Relaxed structures: Fm-3m SrF2(110) on I-42d MgSiAs2(001)

3 cells of SrF2(110) on 2 of MgSiAs2(001), with [001] along [100]; the film is strained by +2.2% and −3.6% in the plane and +0.9% along its normal. The learned potential PET-MAD placed the film on the substrate, for up to three pairs of terminations. DFT then relaxed up to 6 Å on each side of the interface, with the rest of the substrate held and the rest of the film rigid, and the same atoms of each slab alone.

The interface (36 As, 54 F, 18 Mg, 18 Si and 27 Sr atoms), relaxed in r2SCAN+rVV10:
153
Lattice="5.9008 0 0 0 11.8016 0 0 0 56" pbc="T T F"
As 1.147 3.676 6.776
As 1.147 9.577 6.776
Mg 0.344 5.646 8.196
Mg 0.344 11.547 8.196
Si 2.47 3.303 8.474
Si 2.47 9.204 8.474
As 4.202 4.504 9.538
As 4.202 10.405 9.538
As 1.698 1.444 9.634
As 1.698 7.345 9.634
Mg 5.837 2.935 10.888
Mg 5.837 8.835 10.888
Si 2.97 0.004 11.005
Si 2.97 5.905 11.005
As 4.425 1.275 12.32
As 1.448 4.613 12.262
As 4.425 7.176 12.32
As 1.448 10.514 12.262
Si 0 0 13.622
Mg 2.95 2.95 13.622
Si 0 5.901 13.622
Mg 2.95 8.851 13.622
As 1.262 1.475 14.955
As 4.638 4.426 14.955
As 1.262 7.376 14.955
As 4.638 10.326 14.955
Mg 2.95 0 16.289
Si 0 2.95 16.289
Mg 2.95 5.901 16.289
Si 0 8.851 16.289
As 4.426 1.688 17.623
As 1.475 4.213 17.623
As 4.426 7.589 17.623
As 1.475 10.114 17.623
Mg 0 0 18.956
Si 2.95 2.95 18.956
Mg 0 5.901 18.956
Si 2.95 8.851 18.956
As 1.688 1.475 20.29
As 4.213 4.426 20.29
As 1.688 7.376 20.29
As 4.213 10.326 20.29
Si 2.95 0 21.624
Mg 0 2.95 21.624
Si 2.95 5.901 21.624
Mg 0 8.851 21.624
As 4.426 1.262 22.958
As 1.475 4.638 22.958
As 4.426 7.163 22.958
As 1.475 10.539 22.958
Si 0 0 24.291
Mg 2.95 2.95 24.291
Si 0 5.901 24.291
Mg 2.95 8.851 24.291
As 4.604 10.352 25.55
As 1.252 1.492 25.585
As 4.569 4.458 25.725
As 1.326 7.328 25.67
Si 0.07 8.975 26.813
Mg 2.979 0.073 26.894
Si 5.847 2.854 26.964
Mg 2.921 5.84 27.367
As 1.56 10.161 28.161
As 4.72 7.625 28.338
As 4.506 1.495 28.422
As 1.312 4.071 28.41
Si 3.352 3.375 29.198
Si 2.431 8.227 29.185
Mg 5.627 11.137 29.798
Mg 0.528 6.191 29.943
As 4.003 5.109 30.353
As 4.366 8.909 30.4
F 0.528 11.193 31.521
F 0.769 6.484 31.839
Sr 1.978 8.524 32.572
Sr 1.996 0.792 32.776
F 3.442 2.612 32.805
Sr 2.042 4.558 32.756
F 0.583 2.673 32.852
F 3.224 10.546 32.867
F 3.182 6.627 33.097
F 0.402 8.615 34.476
F 0.474 0.547 34.687
Sr 4.92 2.676 34.689
F 0.486 4.777 34.713
F 3.373 0.73 34.847
Sr 4.792 6.622 34.788
F 3.304 8.609 34.836
Sr 4.737 10.536 34.784
F 3.412 4.586 34.855
Sr 1.876 0.712 36.82
F 0.393 2.672 36.778
F 3.381 2.666 36.843
Sr 1.891 4.64 36.807
F 3.374 6.621 36.827
F 0.368 6.653 36.804
Sr 1.866 8.581 36.81
F 0.343 10.507 36.792
F 3.36 10.545 36.839
F 0.424 0.711 38.866
F 3.316 0.71 38.866
Sr 4.821 2.678 38.866
F 0.424 4.645 38.866
F 3.316 4.644 38.866
Sr 4.821 6.612 38.866
F 0.424 8.579 38.866
F 3.316 8.577 38.866
Sr 4.821 10.545 38.866
Sr 1.87 0.711 40.926
F 0.366 2.677 40.926
F 3.374 2.678 40.925
Sr 1.87 4.645 40.926
F 0.366 6.611 40.926
F 3.374 6.612 40.925
Sr 1.87 8.579 40.926
F 0.366 10.544 40.926
F 3.374 10.546 40.925
F 0.424 0.711 42.985
F 3.316 0.71 42.985
Sr 4.821 2.678 42.985
F 0.424 4.645 42.985
F 3.316 4.644 42.985
Sr 4.821 6.612 42.985
F 0.424 8.579 42.985
F 3.316 8.577 42.985
Sr 4.821 10.545 42.985
Sr 1.871 0.711 45.02
Sr 1.871 4.645 45.02
Sr 1.871 8.579 45.02
F 0.366 2.676 45.057
F 3.38 2.676 45.056
F 0.366 6.61 45.057
F 3.38 6.61 45.056
F 0.366 10.544 45.057
F 3.38 10.544 45.056
F 0.418 0.708 47.072
F 3.319 0.708 47.07
F 0.418 4.642 47.072
F 3.319 4.642 47.07
F 0.418 8.576 47.072
F 3.319 8.576 47.07
Sr 4.82 2.675 47.169
Sr 4.82 6.609 47.169
Sr 4.82 10.543 47.169
Sr 1.871 0.706 48.998
Sr 1.871 4.64 48.998
Sr 1.871 8.574 48.998
F 3.275 2.674 49.147
F 3.275 6.607 49.147
F 3.275 10.541 49.147
F 0.469 2.673 49.15
F 0.469 6.607 49.15
F 0.469 10.54 49.15

The strained slab of Fm-3m SrF2(110) alone (54 F and 27 Sr atoms), relaxed in r2SCAN+rVV10:
81
Lattice="5.9008 0 0 0 11.8016 0 0 0 30.24" pbc="T T F"
F 0.446 2.679 6.895
F 3.251 2.679 6.895
F 0.444 6.613 6.895
F 3.253 6.614 6.896
F 0.446 10.546 6.896
F 3.251 10.547 6.896
Sr 1.849 0.712 7.05
Sr 1.849 4.647 7.051
Sr 1.848 8.58 7.051
Sr 4.799 2.681 8.869
Sr 4.799 6.615 8.871
Sr 4.799 10.549 8.873
F 0.397 0.715 8.973
F 3.301 0.715 8.972
F 0.397 4.648 8.972
F 3.3 4.647 8.973
F 0.396 8.582 8.973
F 3.3 8.581 8.972
Sr 1.848 0.716 11.025
F 0.342 2.682 10.992
F 3.355 2.682 10.992
Sr 1.848 4.649 11.026
F 0.342 6.616 10.992
F 3.356 6.616 10.992
Sr 1.848 8.583 11.025
F 0.342 10.55 10.992
F 3.355 10.55 10.992
F 0.401 0.717 13.061
F 3.294 0.715 13.061
Sr 4.798 2.683 13.061
F 3.294 4.649 13.061
F 0.401 4.651 13.061
Sr 4.798 6.617 13.061
F 0.401 8.585 13.061
F 3.294 8.583 13.061
Sr 4.798 10.551 13.061
Sr 1.848 0.717 15.12
F 0.343 2.682 15.12
F 3.352 2.684 15.12
Sr 1.848 4.65 15.12
F 0.343 6.616 15.12
F 3.352 6.618 15.12
Sr 1.848 8.584 15.12
F 0.343 10.55 15.12
F 3.352 10.552 15.12
F 0.401 0.717 17.179
F 3.294 0.715 17.179
Sr 4.798 2.683 17.18
F 3.294 4.649 17.179
F 0.401 4.651 17.179
Sr 4.798 6.617 17.18
F 0.401 8.585 17.179
F 3.294 8.583 17.179
Sr 4.798 10.551 17.18
Sr 1.848 0.717 19.215
Sr 1.848 4.651 19.215
Sr 1.848 8.585 19.215
F 0.343 2.682 19.251
F 3.357 2.682 19.251
F 0.343 6.616 19.251
F 3.357 6.616 19.251
F 0.343 10.55 19.251
F 3.357 10.55 19.251
F 0.396 0.714 21.267
F 3.297 0.714 21.265
F 0.396 4.648 21.267
F 3.297 4.648 21.265
F 0.396 8.582 21.267
F 3.297 8.582 21.265
Sr 4.798 2.681 21.364
Sr 4.798 6.615 21.364
Sr 4.798 10.549 21.364
Sr 1.848 0.712 23.192
Sr 1.848 4.646 23.192
Sr 1.848 8.58 23.192
F 0.446 2.679 23.345
F 3.252 2.679 23.342
F 0.446 6.612 23.345
F 3.252 6.613 23.342
F 0.446 10.546 23.345
F 3.252 10.547 23.342
